Relaxed structures: amorphous As5Te59Se36

A learned potential made each cell by melting and quenching, and DFT then relaxed it at 0 K.

A cell of the glass, with its volume free (As4Se36Te59), relaxed in r2SCAN+rVV10:
99
Lattice="14.9302 0 0 0 14.9302 0 0 0 14.9302" pbc="T T T"
Te 9.359 12.358 0.034
Te 4.193 10.699 0.078
Te 2.123 4.655 0.313
Se 1.507 10.671 0.315
Te 7.394 2.89 0.508
Te 12.849 8.798 0.667
As 13.049 14.113 0.813
Te 14.306 4.739 1.072
Te 7.888 6.153 1.296
Se 6.42 13.791 1.306
Se 0.471 14.37 1.474
Se 3.464 1.614 1.601
Se 12.204 1.065 2.018
Te 3.977 14.08 2.093
Te 10.98 4.981 2.251
Te 1.901 7.969 2.306
Se 8.854 1.712 2.444
Se 8.051 9.92 2.448
Te 12.962 10.911 2.442
Te 10.338 12.024 2.574
Te 6.162 8.093 2.825
Se 4.684 2.832 3.147
Te 1.16 12.37 3.137
Se 3.509 6.18 3.217
Se 11.061 7.328 3.37
Te 7.543 14.199 3.574
Te 14.695 4.441 3.771
Te 3.057 9.874 3.971
Se 12.812 14.822 4.015
Se 7.553 4.784 4.329
Se 11.186 3.653 4.447
Te 0.644 1.873 4.459
Se 6.267 12.017 4.549
As 8.906 2.778 4.628
Te 3.085 2.87 5.303
Se 14.408 7.434 5.345
Te 10.576 14.723 5.32
Te 8.544 10.309 5.438
Se 6.479 8.605 5.495
Te 3.628 7.463 5.612
As 10.63 6.757 5.651
Te 1.505 13.613 5.692
Te 4.185 0.246 6.172
Se 14.438 9.645 6.246
Se 10.738 9.084 6.282
Te 13.706 12.968 6.466
Se 12.836 6.211 6.58
Se 5.588 12.717 6.727
Te 7.214 5.436 6.861
Te 11.39 1.747 7.13
Se 4.753 5.187 7.106
Te 7.102 14.915 7.157
Se 1.264 5.653 7.765
Se 3.381 9.534 7.875
Te 8.396 2.816 7.986
Te 0.786 9.685 8.434
Se 14.657 2.578 8.687
Te 2.09 3.486 8.857
Te 8.978 8.543 9.076
Te 9.054 11.736 9.059
Te 13.279 13.172 9.165
Te 2.57 0.034 9.255
Se 8.614 14.363 9.26
Te 11.122 4.192 9.502
Te 4.128 7.777 9.624
Te 11.564 7.539 9.692
Se 3.638 12.661 9.665
Te 11.454 0.255 9.818
Te 0.005 6.552 9.805
Se 6.739 2.626 9.881
Se 12.709 9.859 9.999
Te 7.34 5.261 10.611
Te 13.651 4.096 10.662
Te 5.663 12.735 11.226
Se 1.081 0.047 11.371
Se 4.899 5.233 11.362
Te 7.713 8.117 11.479
Se 0.514 11.395 11.543
Se 9.384 11.692 11.55
Te 9.539 2.186 12.024
Te 4.022 9.139 12.041
As 14.004 9.501 12.054
Te 11.43 13.416 12.148
Te 4.47 1.568 12.615
Te 1.659 5.617 12.657
Se 13.098 6.282 12.834
Te 10.685 7.193 12.787
Te 1.731 2.042 12.934
Se 1.808 8.165 12.957
Te 13.32 0.567 13.454
Se 12.318 10.33 13.585
Te 7.913 0.709 13.734
Te 5.119 4.099 13.708
Te 4.479 13.142 13.688
Te 11.577 2.831 13.788
Te 0.675 12.619 13.848
Se 9.556 5.257 13.941
Te 5.919 7.232 14.628
Te 7.791 9.934 14.73

A cell of the glass, with its volume free (As6Se36Te59), relaxed in r2SCAN+rVV10:
101
Lattice="15.0976 0 0 0 15.0976 0 0 0 15.0976" pbc="T T T"
Se 1.864 11.959 0.146
Te 5.064 14.701 0.144
Te 1.372 4.806 0.19
Se 3.682 6.18 0.173
Se 14.213 2.921 0.332
Te 6.192 3.302 0.552
Se 14.932 8.914 0.905
As 3.689 8.383 1.19
Te 0.706 0.964 1.321
Te 11.426 8.962 1.374
Te 7.718 11.631 1.427
Se 12.876 4.334 1.696
Se 8.923 8.335 1.714
Te 2.924 13.764 1.855
Se 6.881 14.037 1.919
Te 2.846 2.738 2.031
As 0.974 10.683 2.031
As 9.815 14.92 2.192
Se 9.662 2.195 2.292
Te 9.159 5.87 2.28
Se 14.129 12.132 2.446
Te 5.224 4.888 2.635
Se 12.248 14.83 2.65
Te 14.751 5.557 2.996
Se 5.039 8.173 3.212
Se 10.09 11.277 3.627
Se 6.015 1.21 4.04
Te 0.477 13.539 4.038
Se 6.126 11.361 4.529
Se 13.93 2.111 4.588
Te 3.621 9.954 4.58
Te 1.367 8.144 4.811
As 12.117 0.493 4.892
Te 9.881 2.012 4.872
Te 2.419 2.848 4.93
Te 6.276 3.586 4.906
As 11.912 11.837 5.022
Se 12.966 9.704 5.116
Te 3.857 0.337 5.22
Se 13.582 5.744 5.309
Te 11.007 7.797 5.472
Te 8.817 9.621 5.472
Te 2.395 5.855 5.898
Te 1.132 11.619 5.9
Te 5.896 13.304 6.048
As 12.886 3.589 6.14
Se 9.284 5.532 6.068
Te 5.224 6.804 6.352
Se 9.767 13.797 6.906
Se 10.67 11.73 7.257
Te 7.784 7.757 7.596
Se 14.606 2.779 7.75
Te 14.329 8.858 7.685
Te 1.71 13.94 7.931
Se 5.141 2.15 7.988
Te 2.745 2.92 8.006
Te 13.34 14.725 8.072
Te 10.253 2.104 8.182
Se 13.15 12.247 8.238
Te 4.17 12.661 8.239
Te 10.317 4.834 8.276
Se 4.853 5.87 8.747
Te 11.813 8.202 8.664
Te 2.881 8.634 8.826
Se 6.335 4.109 8.946
Te 6.421 9.785 9.019
Te 7.716 13.69 9.17
Se 0.755 7.359 9.26
Te 2.057 0.725 10.096
Te 13.66 3.335 10.087
Te 8.279 1.627 10.555
Te 9.636 12.38 10.609
Te 13.727 0.186 10.945
Se 12.98 8.96 11.007
Te 0.822 11.54 10.982
Te 5.754 12.831 11.071
Se 8.902 7.345 11.285
Te 8.344 4.431 11.351
Te 3.415 9.813 11.367
Te 13.185 12.44 11.396
Se 11.153 0.58 11.492
Te 6.721 8.447 11.467
Te 0.789 3.715 11.686
Se 4.76 1.38 11.87
Se 10.9 4.541 11.89
Te 1.903 13.904 12.366
Se 1.716 8.137 12.582
Se 11.265 9.009 12.587
Te 7.797 11.861 12.724
Te 14.741 5.873 13.076
Te 7.019 1.317 13.175
Te 11.135 2.394 13.255
Se 3.123 1.145 13.538
Te 0.131 9.955 13.544
Te 13.58 13.014 14.166
Te 11.842 7.207 14.416
Se 5.461 8.774 14.683
Te 5.491 11.326 14.839
Te 8.441 4.838 14.921
Te 10.978 12.365 14.877
Se 10.026 14.758 14.873

A cell of the glass, with its volume free (As4Se36Te59), relaxed in r2SCAN+rVV10:
99
Lattice="14.8853 0 0 0 14.8853 0 0 0 14.8853" pbc="T T T"
Te 6.029 1.629 0.067
Te 5.373 7.84 0.102
Se 12.207 2.827 0.161
Te 1.501 11.654 0.224
Te 1.921 2.805 0.313
Te 12.536 6.424 0.928
Te 9.872 8.768 1.192
Se 7.52 9.854 1.166
Te 5.03 12.161 1.197
Se 8.834 4.479 1.498
Te 12.325 13.539 1.754
Se 0.953 4.522 1.95
Te 6.544 3.609 2.108
Te 10.642 2.729 2.162
Te 9.921 12.15 2.321
Se 3.939 1.508 2.705
Te 8.486 14.557 2.693
Te 13.263 10.009 2.752
As 1.787 0.481 3.149
Se 3.821 6.853 3.111
Te 2.506 9.543 3.079
Te 13.986 7.442 3.3
Se 14.342 3.401 3.392
Te 0.763 11.701 3.429
Te 6.207 13.331 3.642
Te 6.501 7.262 3.707
Te 9.675 7.579 3.8
Te 6.488 10.209 3.807
Te 13.465 14.056 4.226
Se 3.103 5.018 4.548
Se 2.695 13.588 4.478
Te 5.113 1.824 5.128
Te 1.078 2.175 5.072
Se 9.734 9.736 5.212
Se 12.116 1.124 5.253
Te 1.443 8.383 5.488
Te 10.13 4.386 5.7
Te 8.887 1.892 5.839
Te 12.276 10.175 5.84
Te 6.739 5.239 6.009
Te 4.893 11.167 6.211
Se 0.385 10.408 6.378
Se 4.219 5.547 6.528
Te 3.221 0.492 6.701
Se 7.022 13.697 6.667
Se 3.996 8.862 6.789
Te 12.231 7.68 7.155
Te 11.039 14.702 7.22
Te 0.085 4.474 7.341
Se 8.619 12.14 7.455
Te 6.847 2.635 7.584
Se 7.662 8.679 7.782
Se 13.094 13.252 7.823
Te 11.274 4.467 8.297
Se 3.384 2.667 8.353
Se 1.077 6.473 8.521
As 7.018 10.808 8.727
Te 14.234 2.503 9.13
Se 6.224 7.376 9.22
Se 4.258 12.388 9.243
Te 13.95 7.993 9.28
Se 0.956 10.919 9.267
Te 1.81 13.341 9.384
Te 4.115 8.788 9.51
Te 5.879 14.314 9.5
Te 8.862 5.009 9.598
Se 11.592 10.352 9.715
Te 13.652 14.052 10.205
Te 2.015 1.884 10.286
Te 9.313 7.697 10.809
Se 8.173 10.621 10.911
Te 11.037 1.366 11.363
Te 12.58 4.143 11.382
Te 9.585 13.733 11.355
Te 11.992 11.963 11.519
As 0.197 10.642 11.659
Se 1.242 8.483 11.787
Te 8.495 3.119 11.956
Te 0.639 5.197 12.119
Se 11.528 7.7 12.146
Se 4.82 14.566 12.057
Te 6.458 5.151 12.196
Te 4.296 2.16 12.485
Se 1.808 12.132 12.53
Se 3.227 5.376 12.558
Te 6.391 11.3 12.65
Te 4.406 9.414 12.786
Se 7.771 7.223 12.929
Se 0.188 2.904 13.322
Te 11.051 5.486 13.394
Se 10.303 10.451 13.497
Se 13.762 14.67 13.527
As 11.664 0.684 13.923
Te 14.532 7.538 13.92
Se 8.329 1.405 14.063
Te 9.568 12.778 14.274
Te 13.871 10.328 14.628
Se 3.471 6.021 14.829
Te 3.536 14.005 14.83

A cell of the glass, with its volume free (As6Se36Te59), relaxed in r2SCAN+rVV10:
101
Lattice="15.0342 0 0 0 15.0342 0 0 0 15.0342" pbc="T T T"
Te 7.419 2.323 0.15
Te 9.079 4.612 0.082
Se 4.397 11.429 0.206
Te 5.089 14.723 0.155
Te 0.564 3.241 0.359
Te 7.429 7.78 0.695
Se 3.149 5.986 0.786
Te 10.138 8.224 0.84
Te 2.207 14.78 1.089
Se 5.002 4.617 1.187
Se 14.037 8.553 1.52
Te 0.489 10.627 1.461
Se 14.495 14.52 1.482
Te 13.427 1.808 1.599
Se 9.022 1.018 1.755
Te 0.212 5.517 1.855
Te 12.415 5.14 2.159
Te 3.472 8.011 2.355
Se 3.754 11.603 2.658
Te 12.15 11.831 2.796
Te 2.894 1.781 2.894
Se 9.634 11.785 3.054
Te 6.334 14.701 3.332
Te 7.86 4.67 3.531
Te 6.512 8.234 3.462
Te 6.161 11.907 3.511
Te 9.728 2.691 3.643
Te 12.533 8.939 3.652
Te 12.529 14.623 3.713
Te 0.136 2.509 4.364
Se 3.103 6.318 4.395
Se 8.778 8.337 4.72
Te 12.332 5.45 4.898
Te 0.197 9.322 4.95
Te 4.152 0.315 4.993
Se 0.535 13.2 5.131
Te 5.864 3.701 5.238
As 9.094 10.67 5.222
Te 10.21 14.434 5.391
Se 12.881 3.051 5.613
Te 2.918 12.277 5.582
Se 11.195 9.893 6.056
Te 4.373 7.493 6.237
Se 1.67 3.513 6.299
Se 2.38 9.849 6.456
Te 0.873 5.862 6.614
As 14.992 14.995 6.661
Se 12.234 11.993 6.849
Te 5.696 11 6.908
Se 5.8 5.375 7.111
Se 13.996 8.695 7.111
Te 6.593 13.621 7.091
Te 9.566 3.245 7.33
Te 11.47 0.701 7.603
As 14.175 10.994 7.902
Se 1.869 0.545 7.99
Te 7.172 1.967 8.184
Se 13.982 5.514 8.448
Se 13.571 13.968 8.367
Se 9.824 14.199 8.865
Se 8.947 10.421 8.992
Te 2.62 13.366 9.126
Te 14.408 3.178 9.187
Te 8.444 6.574 9.448
Te 5.225 14.134 9.493
Te 10.475 8.439 9.569
Te 3.106 4.277 9.703
Te 4.788 10.819 9.674
Te 10.38 4.09 9.826
Se 4.644 8.247 9.803
As 2.253 7.728 9.99
Se 12.935 10.666 9.972
Se 11.646 1.798 10.48
Se 1.318 9.911 10.464
As 14.225 8.769 10.614
Se 7.795 1.763 10.65
Se 4.831 2.901 10.881
As 9.751 0.334 10.969
Te 8.695 11.901 11.027
Se 0.927 3.732 11.101
Se 2.435 1.153 12.045
Se 11.99 6.516 11.958
Te 0.011 0.046 12.321
Te 8.341 6.082 12.28
Se 2.123 6.85 12.287
Te 12.16 13.271 12.31
Te 6.471 10.862 12.365
Te 4.012 14.242 12.616
Te 5.645 6.327 12.676
Te 13.187 8.675 13.094
Te 12.867 4.564 13.43
Te 1.234 12.807 13.405
Te 4.879 3.803 13.531
Se 10.74 3.233 13.618
Te 10.377 10.095 13.787
Te 1.565 8.75 13.898
Se 8.463 13.718 14.111
Te 13.77 11.676 14.196
Te 10.871 14.322 14.525
Se 4.069 9.142 14.694
Te 7.955 11.179 14.814

A cell of the glass, with its volume free (As4Se36Te59), relaxed in r2SCAN+rVV10:
99
Lattice="14.9484 0 0 0 14.9484 0 0 0 14.9484" pbc="T T T"
Te 12.509 3.145 0.082
Se 14.583 4.603 0.182
Se 5.274 3.028 0.347
Se 1.56 7.112 0.253
Te 4.167 7.271 0.412
Te 10.645 8.538 0.365
Se 14.13 14.082 0.364
Se 7.171 7.05 0.643
Se 8.945 2.354 0.964
As 1.844 1.802 1.2
Se 3.368 0.073 1.546
Te 7.235 0.465 1.605
Te 4.051 11.133 1.678
Se 6.226 12.473 1.71
Te 13.379 6.306 1.807
Se 14.608 0.922 1.894
Te 1.714 12.733 1.886
Te 10.651 12.781 1.854
Te 0.603 9.997 2.074
Te 7.753 9.09 2.207
Te 9.373 5.104 2.571
Se 1.781 3.178 3.313
Te 5.809 4.352 3.504
Se 10.634 14.664 3.736
Se 13.561 4.733 3.757
Te 11.991 8.416 3.936
Se 7.061 0.766 4.121
Te 9.21 7.477 4.135
Te 7.542 11.796 4.118
Te 11.271 3.591 4.257
Te 3.906 2.548 4.475
Se 14.474 10.018 4.477
Se 13.964 13.924 4.598
Se 1.581 6.741 4.792
Se 3.759 13.403 4.795
Te 4.602 9.473 4.889
Se 5.619 6.294 5.036
As 8.566 14.084 5.068
Te 11.44 11.014 5.19
Se 2.985 11.287 5.613
Se 13.23 2.125 5.888
Se 9.11 10.705 6.143
Te 0.884 4.746 6.209
Te 11.995 13.806 6.226
Te 0.873 8.677 6.322
As 0.669 13.379 6.337
Te 10.631 5.449 6.47
Te 12.819 7.078 6.611
Se 7.573 3.369 6.695
Te 4.295 14.626 6.949
Se 1.507 0.651 7.015
Te 7.259 5.812 7.114
Se 6.615 13.191 7.168
Te 5.974 9.059 7.307
Te 3.245 4.711 7.708
Se 13.911 12.793 7.897
Te 13.396 3.021 8.211
Se 2.269 6.98 8.576
Te 11.237 10.146 8.636
Se 6.047 2.694 8.787
Se 9.499 0.147 8.945
Te 3.929 8.905 9.212
Te 7.085 14.396 9.392
Te 13.357 6.415 9.497
Te 1.84 12.261 9.623
Te 9.919 3.484 9.686
Te 5.846 5.092 9.697
Te 1.96 0.134 9.76
Te 13.313 0.647 9.764
Te 4.604 12.039 9.782
Te 10.654 6.103 10.135
Te 7.996 8.345 10.27
Te 1.971 3.274 10.404
Te 13.263 9.553 10.395
Te 9.268 11.089 10.396
Te 10.799 13.63 10.755
Te 4.692 2.776 11.238
Se 13.413 12.035 11.546
Te 5.798 8.174 11.931
Se 13.141 1.891 12.009
Se 1.883 9.271 11.975
Te 10.477 2.247 12.099
Se 7.431 2.194 12.511
Se 2.18 14.686 12.513
Te 4.954 11.808 12.563
Te 0.953 7.012 12.757
Te 1.472 2.144 12.973
Te 5.21 14.536 12.991
Te 8.138 14.119 13.148
Te 11.178 5.068 13.307
Se 7.953 7.649 13.411
Te 7.936 11.331 13.413
Se 12.352 7.405 13.735
Te 4.443 4.965 13.803
Te 13.756 11.042 13.872
Te 1.561 10.908 14.028
As 7.454 3.652 14.414
Se 10.449 10.91 14.398
Te 11.614 14.465 14.876

A cell of the glass, with its volume free (As6Se36Te59), relaxed in r2SCAN+rVV10:
101
Lattice="15.0008 0 0 0 15.0008 0 0 0 15.0008" pbc="T T T"
Se 5.375 11.76 0.197
Se 11.11 13.254 0.402
Te 1.766 14.1 0.725
Te 10.881 3.824 0.896
Se 9.547 6.981 0.927
Se 12.224 9.702 1.05
As 10.122 11.12 1.044
Te 13.31 5.654 1.101
Te 3.189 10.879 1.106
Te 14.849 12.157 1.12
Se 7.263 4.057 1.25
Te 1.616 3.507 1.494
Te 0.355 7.609 1.6
Se 3.885 8.404 1.621
Se 5.357 2.845 1.809
Se 8.833 0.737 2.03
Te 6.456 14.871 2.127
Te 6.994 12.11 2.289
Te 6.282 8.638 2.511
Te 12.562 13.01 2.489
Se 2.943 5.36 2.597
Se 3.045 14.414 2.94
Se 13.916 4.355 3.291
Se 14.561 1.081 3.401
Se 12.234 0.979 3.457
Te 9.441 9.062 3.678
As 4.349 3.805 3.867
Te 11.496 3.504 4.001
Te 3.819 12.078 4.031
Se 12.451 7.982 4.11
Te 9.478 13.094 4.241
Te 8.682 2.233 4.318
Se 5.969 5.399 4.482
Te 14.733 6.871 4.698
Se 9.133 6.786 4.798
Se 4.99 9.234 4.887
Te 0.538 12.518 5.503
Te 0.65 0.388 5.624
Te 5.172 14.052 5.602
Te 1.154 9.084 5.749
As 11.335 6.739 5.834
Se 12.999 11.761 5.911
Te 1.612 3.822 6.108
Te 10.118 10.62 6.059
Te 8.965 14.965 6.174
Se 5.608 2.269 6.47
Se 8.805 3.94 6.579
Te 6.811 9.743 6.616
As 6.472 4.502 6.726
Te 11.89 0.46 7.437
Se 10.828 8.422 7.486
Se 12.969 3.86 7.794
Se 14.738 8.804 7.856
Te 3.616 2.487 8.147
Te 12.027 12.733 8.095
Te 0.296 4.991 8.235
Te 4.99 13.332 8.229
Se 2.912 10.504 8.462
Se 6.326 8.242 8.627
Te 14.569 0.663 8.673
Se 2.899 6.934 8.673
Te 1.386 12.605 8.675
Te 7.656 12.666 8.685
As 8.241 6.709 8.832
Te 11.633 5.386 9.396
As 1.526 8.787 9.478
Te 9.472 2.128 9.629
Se 6.846 4.96 9.829
Se 5.066 1.078 10.003
Te 12.31 9.911 9.995
Te 1.239 3.318 10.307
Te 9.609 9.876 10.539
Te 3.147 5.799 10.975
Se 9.079 7.436 11.026
Te 13.502 6.378 11.102
Te 5.526 10.526 11.13
Se 10.334 13.46 11.146
Te 13.996 14.33 11.121
Te 7.801 13.888 11.362
Te 11.061 0.937 11.55
Te 2.02 13.068 11.466
Te 8.1 3.552 11.715
Se 5.378 7.048 11.744
Se 4.622 12.818 11.726
Te 5.096 2.679 11.978
Te 13.17 3.706 12.575
Te 12.947 10.926 12.557
Se 2.634 1.805 12.732
Te 0.55 10.14 12.844
Se 14.768 0.532 13.23
Te 4.724 9.011 13.32
Se 10.951 4.771 13.426
Te 8.517 0.922 13.531
Te 1.755 3.946 13.77
Te 0.545 7.524 13.803
Te 5.769 0.787 14.05
Se 8.89 10.589 14.147
Te 6.303 5.365 14.203
Te 11.481 7.835 14.489
Te 7.477 8.09 14.607
Te 12.842 1.745 14.723
